Relaxed surfaces of MoMnAs2 (Pmn21)

Miller indices refer to the conventional cell with roughly a = 3.4 Å, b = 5.9 Å, c = 6.4 Å. A slab's termination, or an adsorbate's site, needn't be the most stable one. Unless it was free, the lattice is the bulk crystal's, which may come from another functional.

A (011) slab (8 As, 4 Mn and 4 Mo atoms, net moment 12 μB), relaxed in RPBE with the first 8 atoms held:
16
Lattice="3.4109 0 0 0 8.7584 0 0 0 22.2338" pbc="T T F"
As 1.705 0.529 5.994
As 1.705 4.329 6.61
Mn 0 2.276 6.836
Mn 1.705 6.828 6.919
Mo 1.705 0.657 8.529
Mo 0 4.997 8.486
As 0 7.48 8.653
As 0 2.436 9.33
As 1.705 4.678 10.419
As 1.705 8.404 11.023
Mn 0 6.43 11.157
Mn 1.705 2.112 11.277
Mo 0 0.259 12.742
Mo 1.705 4.739 12.863
As 0 2.736 13.198
As 0 6.556 13.632

A (011) slab (8 As, 4 Mn and 4 Mo atoms, net moment 11.8 μB), relaxed in RPBE with the first 8 atoms held:
16
Lattice="3.4109 0 0 0 8.7584 0 0 0 22.2338" pbc="T T F"
As 0 6.553 6.08
As 0 2.731 6.592
Mo 1.705 4.745 6.884
Mo 0 0.251 7.008
Mn 1.705 2.09 8.524
Mn 0 6.456 8.54
As 1.705 8.357 8.725
As 1.705 4.709 9.33
As 0 2.436 10.387
As 0 7.467 10.997
Mo 1.705 0.658 11.217
Mo 0 4.973 11.316
Mn 1.705 6.819 12.789
Mn 0 2.266 12.903
As 1.705 4.319 13.178
As 1.705 0.508 13.744

A (011) slab with OH added as an adsorbate (16 As, 1 H, 8 Mn, 8 Mo and 1 O atoms, net moment 23.8 μB), relaxed in RPBE with the first 16 atoms held:
34
Lattice="6.8218 0 0 0 8.7584 0 0 0 22.2338" pbc="T T F"
As 1.705 0.529 5.994
As 5.116 0.529 5.994
As 1.705 4.329 6.61
As 5.116 4.329 6.61
Mn 0 2.276 6.836
Mn 3.411 2.276 6.836
Mn 1.705 6.828 6.919
Mn 5.116 6.828 6.919
Mo 1.705 0.657 8.529
Mo 5.116 0.657 8.529
Mo 0 4.997 8.486
Mo 3.411 4.997 8.486
As 0 7.48 8.653
As 3.411 7.48 8.653
As 0 2.436 9.33
As 3.411 2.436 9.33
As 1.705 4.713 10.41
As 5.116 4.715 10.409
As 5.116 8.378 10.922
Mn 5.116 2.123 11.225
Mn 0.023 6.467 11.192
Mn 3.388 6.467 11.192
As 1.705 8.421 11.23
Mn 1.705 2.082 11.283
Mo 1.705 4.655 12.836
Mo 5.117 4.729 12.844
Mo 3.732 0.204 12.887
Mo 6.501 0.203 12.887
As 3.436 2.713 13.073
As 6.796 2.713 13.074
As 0.032 6.438 13.664
As 3.379 6.438 13.664
O 5.116 0.289 14.503
H 5.116 8.249 15.06

A (011) slab (16 As, 8 Mn and 8 Mo atoms, net moment 24.5 μB), relaxed in RPBE with the first 16 atoms held:
32
Lattice="6.8218 0 0 0 8.7584 0 0 0 22.2338" pbc="T T F"
As 1.705 0.529 5.994
As 5.116 0.529 5.994
As 1.705 4.329 6.61
As 5.116 4.329 6.61
Mn 0 2.276 6.836
Mn 3.411 2.276 6.836
Mn 1.705 6.828 6.919
Mn 5.116 6.828 6.919
Mo 1.705 0.657 8.529
Mo 5.116 0.657 8.529
Mo 0 4.997 8.486
Mo 3.411 4.997 8.486
As 0 7.48 8.653
As 3.411 7.48 8.653
As 0 2.436 9.33
As 3.411 2.436 9.33
As 1.705 4.734 10.436
As 5.116 4.719 10.42
As 5.116 8.323 10.837
Mn 5.116 2.112 11.21
Mn 0.022 6.46 11.213
Mn 3.389 6.46 11.213
As 1.705 8.374 11.168
Mn 1.705 2.097 11.288
Mo 3.928 0.117 12.94
Mo 6.304 0.117 12.94
Mo 1.705 4.612 12.872
Mo 5.117 4.652 12.851
As 3.464 2.636 13.151
As 6.769 2.636 13.151
As 3.436 6.395 13.7
As 6.797 6.396 13.7
